Relaxed structures from a DFT study of an adlayer of MoCp on Si-terminated Mo3Si(110)

They can include metastable forms and reference structures, such as a clean host or a free molecule. Learned potentials proposed many of the starting structures, and made any amorphous part.

A slab (C25H25Mo77Si36), relaxed in rev-vdW-DF2 with the first 48 atoms held:
163
Lattice="14.6733 0 0 -4.8911 13.8341 0 0 0 27.5" pbc="T T F"
Si 7.337 0 6
Si 3.261 1.153 6
Si -0.815 2.306 6
Si 9.782 3.459 6
Si 5.706 4.611 6
Si 1.63 5.764 6
Si -2.446 6.917 6
Si 8.152 8.07 6
Si 4.076 9.223 6
Si 0 10.376 6
Si -4.076 11.528 6
Si 6.522 12.681 6
Mo 0.815 0.288 6.865
Mo 9.782 0.865 6.865
Mo 7.337 2.594 6.865
Mo 1.63 3.17 6.865
Mo -0.815 4.9 6.865
Mo 8.152 5.476 6.865
Mo 5.706 7.205 6.865
Mo 0 7.782 6.865
Mo -2.446 9.511 6.865
Mo 6.521 10.087 6.865
Mo 4.076 11.817 6.865
Mo -1.63 12.393 6.865
Mo 5.299 0.576 7.729
Mo 12.635 0.576 7.729
Mo 4.484 2.882 7.729
Mo 11.82 2.882 7.729
Mo 3.668 5.188 7.729
Mo 11.005 5.188 7.729
Mo 2.853 7.493 7.729
Mo 10.19 7.493 7.729
Mo 2.038 9.799 7.729
Mo 9.375 9.799 7.729
Mo 1.223 12.105 7.729
Mo 8.559 12.105 7.729
Mo 8.152 0.288 8.594
Mo 2.446 0.865 8.594
Mo 0 2.594 8.594
Mo 8.967 3.17 8.594
Mo 6.522 4.9 8.594
Mo 0.815 5.476 8.594
Mo -1.63 7.205 8.594
Mo 7.337 7.782 8.594
Mo 4.891 9.511 8.594
Mo -0.815 10.087 8.594
Mo -3.261 11.817 8.594
Mo 5.706 12.393 8.594
Si -0.001 0 9.446
Si 10.584 1.126 9.444
Si 6.523 2.307 9.425
Si 2.432 3.458 9.432
Si -1.616 4.627 9.439
Si 8.951 5.777 9.434
Si 4.889 6.899 9.428
Si 0.813 8.079 9.439
Si 11.415 9.197 9.429
Si 3.261 11.521 9.424
Si -0.826 12.697 9.443
Si 7.328 10.382 9.456
Mo 4.139 1.466 10.334
Mo 12.992 2.029 10.3
Mo 10.636 3.725 10.295
Mo 4.805 4.269 10.325
Mo 3.181 8.906 10.347
Mo 0.884 10.71 10.342
Mo 9.748 11.223 10.299
Mo 1.56 13.519 10.322
Mo 2.52 6.062 10.351
Mo 11.323 6.564 10.354
Mo 9.033 8.407 10.358
Mo 7.392 12.999 10.41
Mo 1.227 1.742 11.14
Mo 8.538 1.722 11.121
Mo 0.422 4.045 11.15
Mo 7.741 4.021 11.123
Mo -0.388 6.383 11.113
Mo 6.087 8.597 11.108
Mo 5.263 10.925 11.122
Mo -2.038 10.965 11.071
Mo 4.448 13.21 11.121
Mo 6.907 6.315 11.156
Mo -1.227 8.661 11.151
Mo -2.859 13.264 11.189
Mo 11.383 1.403 12.075
Mo 5.814 2.052 12.122
Mo 12.249 4.318 12.057
Mo 9.663 5.994 12.087
Mo 4.122 6.651 12.074
Mo 1.59 8.341 12.098
Mo 10.715 8.94 12.104
Mo 8.076 10.688 12.085
Mo 2.499 11.265 12.076
Mo -0.058 12.918 12.119
Mo 9.066 13.637 12.061
Mo 3.155 3.71 12.174
Si 9.799 3.385 12.74
Si 5.66 4.586 12.732
Si 12.227 6.862 12.741
Si 8.146 8.132 12.743
Si 3.284 1.159 12.761
Si -0.84 2.374 12.767
Si 1.622 5.773 12.789
Si 4.049 9.227 12.774
Si 0.082 10.35 12.78
Si 10.483 11.503 12.761
Si 2.424 13.819 12.757
Si 6.397 12.639 12.853
Mo 9.557 0.726 13.708
Mo -0.704 5.175 13.726
Mo 6.335 9.763 13.738
Mo -1.893 11.552 13.714
Mo 4.53 2.855 14.199
H 2.393 0.12 15.444
H 6.826 7.215 15.378
H 0.068 13.092 15.424
H 7.154 1.328 15.514
H 2.545 4.754 15.534
H 11.579 5.867 15.51
H -1.056 7.662 15.479
C 6.621 8.271 15.538
C -0.815 12.469 15.54
C 8.211 1.096 15.618
C 9.276 2.041 15.627
H 9.167 3.122 15.579
C 12.637 5.636 15.613
C -0.961 6.584 15.594
H 8.684 9.169 15.6
C -2.171 12.926 15.569
C 10.507 1.319 15.744
H 5.133 5.462 15.703
H 4.385 8.35 15.675
C 5.34 8.87 15.692
C 7.608 9.306 15.663
C -0.831 11.048 15.711
C 3.886 13.623 15.737
H 11.507 1.738 15.788
H 12.642 3.415 15.831
C 3.354 4.105 15.839
C -1.478 4.346 15.785
C 0.255 5.869 15.776
H 1.24 6.322 15.843
H 0.041 10.402 15.785
C -2.195 10.634 15.826
H -4.104 11.822 15.842
C -3.021 11.798 15.758
H 3.323 12.693 15.75
C 5.301 13.765 15.82
C -0.057 4.478 15.877
C 4.729 4.473 15.906
C 5.524 10.273 15.887
C 6.932 10.532 15.878
H 6.02 12.966 15.944
H 0.644 3.665 16.031
H -2.547 9.613 15.958
H 7.421 11.494 16.007
H 4.731 10.995 16.052
C 3.247 2.737 16.221
H 2.329 2.159 16.291
C 5.474 3.333 16.337
C 4.557 2.262 16.525
H 6.547 3.302 16.51
H 4.807 1.254 16.848

A slab (C30H30Mo78Si36), relaxed in rev-vdW-DF2 with the first 48 atoms held:
174
Lattice="14.6733 0 0 -4.8911 13.8341 0 0 0 27.5" pbc="T T F"
Si 7.337 0 6
Si 3.261 1.153 6
Si -0.815 2.306 6
Si 9.782 3.459 6
Si 5.706 4.611 6
Si 1.63 5.764 6
Si -2.446 6.917 6
Si 8.152 8.07 6
Si 4.076 9.223 6
Si 0 10.376 6
Si -4.076 11.528 6
Si 6.522 12.681 6
Mo 0.815 0.288 6.865
Mo 9.782 0.865 6.865
Mo 7.337 2.594 6.865
Mo 1.63 3.17 6.865
Mo -0.815 4.9 6.865
Mo 8.152 5.476 6.865
Mo 5.706 7.205 6.865
Mo 0 7.782 6.865
Mo -2.446 9.511 6.865
Mo 6.521 10.087 6.865
Mo 4.076 11.817 6.865
Mo -1.63 12.393 6.865
Mo 5.299 0.576 7.729
Mo 12.635 0.576 7.729
Mo 4.484 2.882 7.729
Mo 11.82 2.882 7.729
Mo 3.668 5.188 7.729
Mo 11.005 5.188 7.729
Mo 2.853 7.493 7.729
Mo 10.19 7.493 7.729
Mo 2.038 9.799 7.729
Mo 9.375 9.799 7.729
Mo 1.223 12.105 7.729
Mo 8.559 12.105 7.729
Mo 8.152 0.288 8.594
Mo 2.446 0.865 8.594
Mo 0 2.594 8.594
Mo 8.967 3.17 8.594
Mo 6.522 4.9 8.594
Mo 0.815 5.476 8.594
Mo -1.63 7.205 8.594
Mo 7.337 7.782 8.594
Mo 4.891 9.511 8.594
Mo -0.815 10.087 8.594
Mo -3.261 11.817 8.594
Mo 5.706 12.393 8.594
Si 10.569 1.138 9.419
Si 6.506 2.317 9.422
Si 2.43 3.455 9.447
Si 13.032 4.609 9.414
Si 8.955 5.772 9.443
Si 4.897 6.896 9.425
Si 11.403 9.211 9.43
Si 3.253 11.527 9.431
Si 9.774 13.82 9.443
Si 0.804 8.073 9.454
Si 7.327 10.381 9.459
Si -0.841 12.678 9.465
Mo 12.979 1.985 10.262
Mo 10.671 3.75 10.349
Mo 4.785 4.277 10.323
Mo 2.496 6.086 10.336
Mo 3.199 8.917 10.299
Mo 9.743 11.238 10.308
Mo 1.573 13.535 10.278
Mo 4.116 1.451 10.376
Mo 11.305 6.589 10.351
Mo 9.012 8.403 10.364
Mo 0.858 10.685 10.38
Mo 7.384 12.978 10.407
Mo 1.192 1.714 11.135
Mo 8.507 1.748 11.113
Mo 0.36 4.013 11.144
Mo 7.737 4.039 11.118
Mo -0.446 6.299 11.088
Mo -1.268 8.617 11.113
Mo 6.084 8.615 11.111
Mo -2.065 10.921 11.122
Mo 5.268 10.956 11.132
Mo 4.473 13.241 11.127
Mo 6.905 6.331 11.17
Mo -2.875 13.271 11.19
Mo 11.306 1.38 12.017
Mo 4.105 6.678 12.044
Mo 2.502 11.278 12.038
Mo 5.763 2.051 12.14
Mo 12.259 4.371 12.08
Mo 9.687 6.015 12.12
Mo 1.548 8.357 12.118
Mo 10.624 8.975 12.082
Mo 8.101 10.67 12.092
Mo 0.019 12.918 12.086
Mo 3.091 3.725 12.193
Mo 8.988 13.596 12.177
Si 13.746 2.34 12.695
Si 5.64 4.604 12.716
Si 1.585 5.81 12.745
Si 4.008 9.227 12.729
Si 2.493 13.825 12.739
Si 9.786 3.382 12.762
Si 12.159 6.945 12.756
Si 8.111 8.146 12.778
Si -0.085 10.285 12.82
Si 10.579 11.52 12.792
Si 3.3 1.087 12.854
Si 6.457 12.631 12.94
Mo 6.237 9.879 13.71
Mo -1.756 12.046 13.741
Mo -0.239 7.309 13.761
Mo 9.506 1.023 13.891
Mo 4.443 2.992 14.216
Mo 12.553 0.777 14.261
H 0.86 0.529 14.568
H 6.621 1.218 15.012
H 8.074 3.447 15.064
C -0.022 0.514 15.204
H 12.795 5.159 15.231
H 9.186 12.189 15.206
C 7.66 1.266 15.327
H 0.792 4.858 15.279
C 8.428 2.463 15.363
H 2.941 5.435 15.362
C -1.153 5.941 15.448
H 4.964 7.63 15.416
H 0.265 13.554 15.419
C 0.261 5.788 15.46
C 5.481 8.577 15.549
H 0.472 10.873 15.476
C 4.858 9.863 15.643
H 3.789 10.059 15.606
C -0.452 11.438 15.582
C -0.553 12.855 15.559
C 9.004 13.196 15.567
C 3.505 4.595 15.748
H 7.633 7.966 15.686
C 6.887 8.758 15.674
H 2.563 0.37 15.842
C 14.035 1.648 15.822
H -0.299 2.679 15.762
H 5.604 5.398 15.751
C 0.838 7.052 15.82
C -1.459 7.296 15.8
H -2.041 9.857 15.833
C 7.145 10.154 15.83
C 5.882 10.834 15.805
C -1.763 10.904 15.796
C -1.928 13.199 15.777
C 8.455 0.2 15.859
C 9.707 2.143 15.919
C 4.921 4.57 15.924
H 1.895 7.271 15.942
H -2.46 7.705 15.906
H 5.721 11.905 15.877
C -2.662 11.994 15.939
C -0.226 7.969 16.033
H 8.121 10.599 15.987
H 3.246 13.001 15.977
H 10.51 2.852 16.099
H 1.947 3.021 16.113
C 2.99 3.328 16.13
C 9.706 0.75 16.238
H -3.718 11.914 16.159
C 5.276 3.289 16.435
H -0.106 8.997 16.353
C 7.947 13.604 16.425
C 12.91 1.183 16.57
C 4.086 2.519 16.552
H 10.496 0.211 16.739
H 6.273 2.967 16.716
H 4.027 1.51 16.948
H 7.244 12.936 16.911
H 12.251 1.802 17.174

A slab (C30H30Mo78Si36), relaxed in rev-vdW-DF2 with the first 48 atoms held:
174
Lattice="14.6733 0 0 -4.8911 13.8341 0 0 0 27.5" pbc="T T F"
Si 7.337 0 6
Si 3.261 1.153 6
Si -0.815 2.306 6
Si 9.782 3.459 6
Si 5.706 4.611 6
Si 1.63 5.764 6
Si -2.446 6.917 6
Si 8.152 8.07 6
Si 4.076 9.223 6
Si 0 10.376 6
Si -4.076 11.528 6
Si 6.522 12.681 6
Mo 0.815 0.288 6.865
Mo 9.782 0.865 6.865
Mo 7.337 2.594 6.865
Mo 1.63 3.17 6.865
Mo -0.815 4.9 6.865
Mo 8.152 5.476 6.865
Mo 5.706 7.205 6.865
Mo 0 7.782 6.865
Mo -2.446 9.511 6.865
Mo 6.521 10.087 6.865
Mo 4.076 11.817 6.865
Mo -1.63 12.393 6.865
Mo 5.299 0.576 7.729
Mo 12.635 0.576 7.729
Mo 4.484 2.882 7.729
Mo 11.82 2.882 7.729
Mo 3.668 5.188 7.729
Mo 11.005 5.188 7.729
Mo 2.853 7.493 7.729
Mo 10.19 7.493 7.729
Mo 2.038 9.799 7.729
Mo 9.375 9.799 7.729
Mo 1.223 12.105 7.729
Mo 8.559 12.105 7.729
Mo 8.152 0.288 8.594
Mo 2.446 0.865 8.594
Mo 0 2.594 8.594
Mo 8.967 3.17 8.594
Mo 6.522 4.9 8.594
Mo 0.815 5.476 8.594
Mo -1.63 7.205 8.594
Mo 7.337 7.782 8.594
Mo 4.891 9.511 8.594
Mo -0.815 10.087 8.594
Mo -3.261 11.817 8.594
Mo 5.706 12.393 8.594
Si 0.002 0.011 9.43
Si 10.596 1.147 9.448
Si 2.434 3.442 9.43
Si -1.626 4.614 9.432
Si 8.961 5.775 9.447
Si 4.896 6.91 9.436
Si 0.81 8.076 9.434
Si 11.414 9.203 9.42
Si 3.256 11.524 9.427
Si -0.845 12.685 9.441
Si 6.524 2.309 9.454
Si 7.326 10.369 9.452
Mo 12.951 2 10.348
Mo 10.623 3.758 10.312
Mo 4.819 4.275 10.316
Mo 2.529 6.07 10.32
Mo 9.031 8.382 10.339
Mo 3.166 8.908 10.345
Mo 9.745 11.226 10.29
Mo 7.407 12.984 10.338
Mo 1.574 13.544 10.268
Mo 4.143 1.447 10.397
Mo 11.34 6.581 10.36
Mo 0.875 10.722 10.36
Mo 1.205 1.718 11.133
Mo 0.406 4.03 11.144
Mo -0.389 6.371 11.13
Mo 6.072 8.619 11.113
Mo -1.227 8.65 11.121
Mo -2.062 10.924 11.095
Mo 5.256 10.951 11.109
Mo 4.469 13.257 11.143
Mo 8.579 1.739 11.185
Mo 7.769 4.029 11.156
Mo 6.91 6.325 11.16
Mo -2.879 13.27 11.156
Mo 10.685 8.95 12.043
Mo 9.024 13.581 12.041
Mo 11.327 1.391 12.147
Mo 3.146 3.642 12.094
Mo 12.325 4.35 12.087
Mo 4.067 6.64 12.093
Mo 1.544 8.368 12.097
Mo 8.135 10.66 12.066
Mo 2.509 11.286 12.08
Mo -0.065 12.94 12.057
Mo 5.811 2.045 12.198
Mo 9.691 6.013 12.15
Si 5.662 4.639 12.702
Si 1.625 5.712 12.688
Si 8.087 8.165 12.731
Si 10.561 11.529 12.733
Si 6.52 12.58 12.741
Si 2.375 13.789 12.709
Si -0.794 2.365 12.796
Si 9.919 3.468 12.84
Si -2.408 6.885 12.828
Si 4.03 9.205 12.758
Si -0.043 10.426 12.763
Si 3.296 1.089 12.901
Mo 6.225 9.988 13.71
Mo -1.858 12.093 13.723
Mo -0.664 5.285 13.978
Mo 4.534 3.044 14.215
Mo 12.034 2.787 14.41
Mo 10.96 5.269 14.401
H 8.01 6.044 14.593
H 1.211 7.718 14.783
H 8.019 13.678 14.848
H 7.395 2.434 15.069
H 9.774 8.037 15.075
H 10.285 0.389 15.23
H 2.264 5.241 15.194
C 8.877 5.995 15.247
C 0.688 6.861 15.211
C 12.506 0.662 15.439
C 1.244 5.551 15.414
H -3.293 9.943 15.435
C 6.437 2.654 15.535
C 9.796 7.048 15.525
C 11.126 0.955 15.624
H 4.494 8.288 15.633
H -0.594 9.997 15.599
C -2.676 10.83 15.563
C -1.255 10.859 15.626
H 6.436 4.901 15.736
C -0.628 6.866 15.725
H -1.303 7.716 15.721
C 6.661 8.85 15.712
C 5.256 9.063 15.661
C 5.021 10.476 15.688
H 4.049 10.963 15.665
C -3.155 12.173 15.709
H -4.197 12.484 15.726
H 5.565 0.621 15.804
H 7.156 7.885 15.753
C 7.304 10.13 15.772
H 8.374 10.307 15.842
C 6.285 11.126 15.77
C -0.844 12.217 15.801
C 5.469 1.692 15.941
C 5.924 3.953 15.86
H 6.443 12.196 15.856
H 0.185 12.544 15.908
C -2.025 13.025 15.851
H 2.829 0.269 15.96
H 8.761 3.909 16.042
C 9.284 4.859 16.007
C 13.274 1.644 16.114
H -0.313 1.676 16.15
C 0.263 4.758 16.062
C -0.893 5.57 16.27
H 0.395 3.728 16.378
C 10.763 6.565 16.441
C 11.044 2.113 16.453
C 4.362 2.385 16.515
C 4.638 3.777 16.457
C 12.37 2.542 16.747
C 10.444 5.214 16.747
H 10.126 2.544 16.835
H 3.99 4.572 16.818
H -1.775 5.284 16.818
H 3.469 1.941 16.945
H 11.578 7.145 16.866
H 12.656 3.366 17.392
H 10.953 4.586 17.47

A slab (C30H30Mo78Si36), relaxed in rev-vdW-DF2 with the first 48 atoms held:
174
Lattice="14.6733 0 0 -4.8911 13.8341 0 0 0 27.5" pbc="T T F"
Si 7.337 0 6
Si 3.261 1.153 6
Si -0.815 2.306 6
Si 9.782 3.459 6
Si 5.706 4.611 6
Si 1.63 5.764 6
Si -2.446 6.917 6
Si 8.152 8.07 6
Si 4.076 9.223 6
Si 0 10.376 6
Si -4.076 11.528 6
Si 6.522 12.681 6
Mo 0.815 0.288 6.865
Mo 9.782 0.865 6.865
Mo 7.337 2.594 6.865
Mo 1.63 3.17 6.865
Mo -0.815 4.9 6.865
Mo 8.152 5.476 6.865
Mo 5.706 7.205 6.865
Mo 0 7.782 6.865
Mo -2.446 9.511 6.865
Mo 6.521 10.087 6.865
Mo 4.076 11.817 6.865
Mo -1.63 12.393 6.865
Mo 5.299 0.576 7.729
Mo 12.635 0.576 7.729
Mo 4.484 2.882 7.729
Mo 11.82 2.882 7.729
Mo 3.668 5.188 7.729
Mo 11.005 5.188 7.729
Mo 2.853 7.493 7.729
Mo 10.19 7.493 7.729
Mo 2.038 9.799 7.729
Mo 9.375 9.799 7.729
Mo 1.223 12.105 7.729
Mo 8.559 12.105 7.729
Mo 8.152 0.288 8.594
Mo 2.446 0.865 8.594
Mo 0 2.594 8.594
Mo 8.967 3.17 8.594
Mo 6.522 4.9 8.594
Mo 0.815 5.476 8.594
Mo -1.63 7.205 8.594
Mo 7.337 7.782 8.594
Mo 4.891 9.511 8.594
Mo -0.815 10.087 8.594
Mo -3.261 11.817 8.594
Mo 5.706 12.393 8.594
Si 14.655 0.002 9.428
Si 10.565 1.14 9.441
Si 6.516 2.321 9.429
Si 2.424 3.455 9.435
Si 13.011 4.611 9.435
Si 4.896 6.899 9.425
Si -3.253 9.205 9.43
Si 3.245 11.522 9.418
Si 8.974 5.765 9.453
Si 0.787 8.065 9.466
Si 7.328 10.376 9.457
Si -0.839 12.665 9.452
Mo 12.962 1.994 10.255
Mo 4.766 4.288 10.318
Mo 9.024 8.394 10.336
Mo 3.225 8.919 10.275
Mo 9.737 11.224 10.302
Mo 1.557 13.523 10.251
Mo 4.131 1.453 10.352
Mo 10.624 3.735 10.386
Mo 2.507 6.102 10.354
Mo 11.332 6.587 10.404
Mo 0.85 10.667 10.395
Mo 7.378 12.98 10.396
Mo 1.203 1.733 11.149
Mo 0.401 4.039 11.132
Mo 7.713 4.03 11.143
Mo -0.444 6.305 11.146
Mo 6.097 8.613 11.11
Mo -2.079 10.928 11.133
Mo 5.262 10.938 11.113
Mo 4.441 13.23 11.116
Mo -2.894 13.271 11.112
Mo 8.522 1.748 11.162
Mo 6.908 6.329 11.152
Mo -1.286 8.631 11.176
Mo 2.509 11.262 12.024
Mo 9.057 13.562 12.026
Mo 11.323 1.322 12.095
Mo 5.754 2.03 12.054
Mo 3.144 3.715 12.126
Mo 12.292 4.345 12.126
Mo 4.126 6.659 12.082
Mo 1.612 8.397 12.07
Mo 10.625 8.947 12.06
Mo 8.124 10.703 12.101
Mo -0.017 12.926 12.068
Mo 9.658 5.963 12.169
Si 13.755 2.309 12.642
Si 5.599 4.574 12.694
Si 1.608 5.838 12.738
Si 8.119 8.176 12.729
Si 4.046 9.232 12.75
Si 2.423 13.81 12.65
Si 3.28 1.083 12.755
Si 10.592 11.507 12.782
Si 9.825 3.317 12.931
Si 12.222 6.851 12.892
Si -0.118 10.347 12.855
Si 6.366 12.605 12.869
Mo -0.113 7.693 13.732
Mo 6.273 9.897 13.729
Mo -1.922 12.46 13.737
Mo 9.45 0.814 13.889
Mo 12.018 2.56 14.415
Mo 10.923 5.069 14.394
H 8.168 6.388 14.593
H -0.046 0.869 14.758
H 1.632 13.626 14.889
C 7.505 0.175 15.158
H 7.157 2.386 15.235
C 8.985 6.09 15.245
H 0.158 3.507 15.314
C 13.936 1.446 15.367
C 7.814 1.543 15.442
H 10.314 7.89 15.376
H 1.519 5.693 15.461
C 0.867 6.559 15.55
H 2.313 8.276 15.488
H 3.768 12.127 15.463
H 4.526 0.498 15.626
H 1.871 0.856 15.589
H 5.258 7.677 15.631
C 1.292 7.923 15.596
C 3.72 13.205 15.566
C -2.521 13.727 15.64
C -0.627 2.843 15.672
H 8.348 4.022 15.731
H -1.171 5.641 15.69
C -0.546 6.528 15.73
C 10.092 6.871 15.689
H 7.915 8.119 15.683
C 5.744 8.649 15.676
C 7.149 8.882 15.668
C 7.375 10.286 15.741
C -1.104 13.537 15.675
C 0.139 8.727 15.83
C 5.092 9.917 15.784
H 8.344 10.779 15.76
C 6.099 10.923 15.818
C -0.849 12.152 15.809
H -4.208 12.262 15.803
C -3.138 12.451 15.764
C 9.079 4.811 15.856
C -0.996 7.873 15.91
H 4.018 10.07 15.852
C -2.107 11.466 15.854
H 0.142 11.711 15.87
H 5.937 11.989 15.897
H 7.552 13.748 15.935
C 12.785 0.942 16.008
H 0.138 9.801 15.957
H -2.258 10.397 15.96
C 9.582 0.235 16.144
C 9.087 1.571 16.071
H -2.024 8.187 16.068
H 9.585 2.449 16.449
C 12.985 3.175 16.554
C 10.862 6.07 16.579
H 5.609 13.769 16.634
C 12.19 2.011 16.748
C 10.234 4.8 16.686
H 12.843 4.135 17.036
H 11.757 6.379 17.11
H 10.552 3.997 17.341
H 11.348 1.921 17.427

A slab (C30H30Mo78Si36), relaxed in rev-vdW-DF2 with the first 48 atoms held:
174
Lattice="14.6733 0 0 -4.8911 13.8341 0 0 0 27.5" pbc="T T F"
Si 7.337 0 6
Si 3.261 1.153 6
Si -0.815 2.306 6
Si 9.782 3.459 6
Si 5.706 4.611 6
Si 1.63 5.764 6
Si -2.446 6.917 6
Si 8.152 8.07 6
Si 4.076 9.223 6
Si 0 10.376 6
Si -4.076 11.528 6
Si 6.522 12.681 6
Mo 0.815 0.288 6.865
Mo 9.782 0.865 6.865
Mo 7.337 2.594 6.865
Mo 1.63 3.17 6.865
Mo -0.815 4.9 6.865
Mo 8.152 5.476 6.865
Mo 5.706 7.205 6.865
Mo 0 7.782 6.865
Mo -2.446 9.511 6.865
Mo 6.521 10.087 6.865
Mo 4.076 11.817 6.865
Mo -1.63 12.393 6.865
Mo 5.299 0.576 7.729
Mo 12.635 0.576 7.729
Mo 4.484 2.882 7.729
Mo 11.82 2.882 7.729
Mo 3.668 5.188 7.729
Mo 11.005 5.188 7.729
Mo 2.853 7.493 7.729
Mo 10.19 7.493 7.729
Mo 2.038 9.799 7.729
Mo 9.375 9.799 7.729
Mo 1.223 12.105 7.729
Mo 8.559 12.105 7.729
Mo 8.152 0.288 8.594
Mo 2.446 0.865 8.594
Mo 0 2.594 8.594
Mo 8.967 3.17 8.594
Mo 6.522 4.9 8.594
Mo 0.815 5.476 8.594
Mo -1.63 7.205 8.594
Mo 7.337 7.782 8.594
Mo 4.891 9.511 8.594
Mo -0.815 10.087 8.594
Mo -3.261 11.817 8.594
Mo 5.706 12.393 8.594
Si 10.579 1.13 9.428
Si 6.52 2.308 9.424
Si 2.422 3.455 9.441
Si -1.619 4.616 9.439
Si 8.948 5.772 9.433
Si 4.888 6.895 9.428
Si 0.814 8.08 9.433
Si 11.411 9.196 9.432
Si 3.273 11.531 9.428
Si -0.825 12.698 9.448
Si 7.322 10.381 9.455
Si 9.779 13.826 9.452
Mo 4.132 1.461 10.343
Mo 12.998 2.016 10.295
Mo 10.644 3.733 10.31
Mo 4.803 4.266 10.324
Mo 2.513 6.058 10.35
Mo 11.32 6.562 10.339
Mo 3.182 8.905 10.334
Mo 0.893 10.715 10.324
Mo 9.748 11.228 10.288
Mo 1.564 13.52 10.324
Mo 9.021 8.397 10.358
Mo 7.394 12.983 10.407
Mo 1.2 1.738 11.143
Mo 8.522 1.737 11.124
Mo 7.737 4.027 11.125
Mo -0.399 6.378 11.088
Mo 6.081 8.601 11.11
Mo -1.222 8.663 11.137
Mo 5.271 10.947 11.139
Mo -2.034 10.963 11.071
Mo 4.48 13.232 11.142
Mo 0.401 4.053 11.185
Mo 6.896 6.315 11.162
Mo -2.863 13.261 11.203
Mo 11.341 1.397 12.039
Mo 5.784 2.031 12.128
Mo 12.254 4.374 12.087
Mo 9.657 5.99 12.079
Mo 4.119 6.642 12.067
Mo 1.588 8.333 12.092
Mo 10.695 8.934 12.089
Mo 8.087 10.654 12.07
Mo 2.51 11.27 12.056
Mo -0.039 12.923 12.121
Mo 3.139 3.705 12.166
Mo 9.019 13.623 12.172
Si 5.649 4.569 12.737
Si 12.184 6.915 12.728
Si 4.031 9.222 12.741
Si 0.107 10.34 12.74
Si 10.526 11.457 12.747
Si 3.259 1.143 12.775
Si 13.792 2.415 12.77
Si 9.802 3.384 12.767
Si 1.634 5.779 12.802
Si 8.131 8.13 12.764
Si 2.49 13.815 12.757
Si 6.485 12.641 12.937
Mo 6.283 9.818 13.719
Mo -1.821 11.499 13.736
Mo -0.711 5.484 13.767
Mo 9.543 0.989 13.883
Mo 4.438 2.864 14.206
Mo 12.64 0.764 14.264
H -4.103 13.527 14.417
H 6.875 1.993 14.923
C 14.654 0.03 15.063
C 7.826 1.643 15.323
H 0.453 2.202 15.272
H -0.337 8.094 15.263
H 0.258 13.034 15.319
H 1.995 4.186 15.426
H 11.837 7.039 15.366
H 4.48 7.963 15.437
C -0.187 1.366 15.538
H 9.01 3.538 15.499
H 4.273 5.634 15.495
C -1.903 6.495 15.499
C -0.587 7.063 15.496
H 7.132 7.463 15.509
H 8.641 11.985 15.504
C -0.582 12.365 15.486
C 8.963 2.456 15.597
C 6.664 8.443 15.586
C 5.267 8.702 15.555
H 0.368 10.328 15.553
C -0.533 10.937 15.585
H 2.582 13.271 15.638
C 8.144 0.291 15.685
C 5.068 10.11 15.733
C -1.938 12.765 15.688
C 8.766 13.048 15.685
H -2.296 13.786 15.662
C 2.96 3.839 15.773
C 4.164 4.597 15.802
C -1.785 5.107 15.8
C 0.335 6.035 15.838
C 7.342 9.69 15.792
C -1.863 10.468 15.827
H 4.109 10.622 15.756
H 12.066 4.4 15.875
H 8.418 9.813 15.879
C 6.35 10.709 15.883
C -2.724 11.599 15.91
C -0.395 4.826 16.011
H 1.406 6.166 15.958
H -2.165 9.432 15.954
H 6.534 11.769 16.013
C 9.482 0.268 16.138
C 9.998 1.608 16.09
H -3.789 11.575 16.116
C 3.261 2.525 16.244
C 5.21 3.756 16.292
H 0.024 3.877 16.324
C 13.384 1.369 16.445
H 2.539 1.733 16.41
H 6.251 4.042 16.425
C 12.884 0.042 16.549
H 10.955 1.944 16.465
H 5.117 13.222 16.491
C 4.652 2.479 16.561
H 5.193 1.612 16.933
H 13.007 2.239 16.979
H 7.173 13.562 17.188
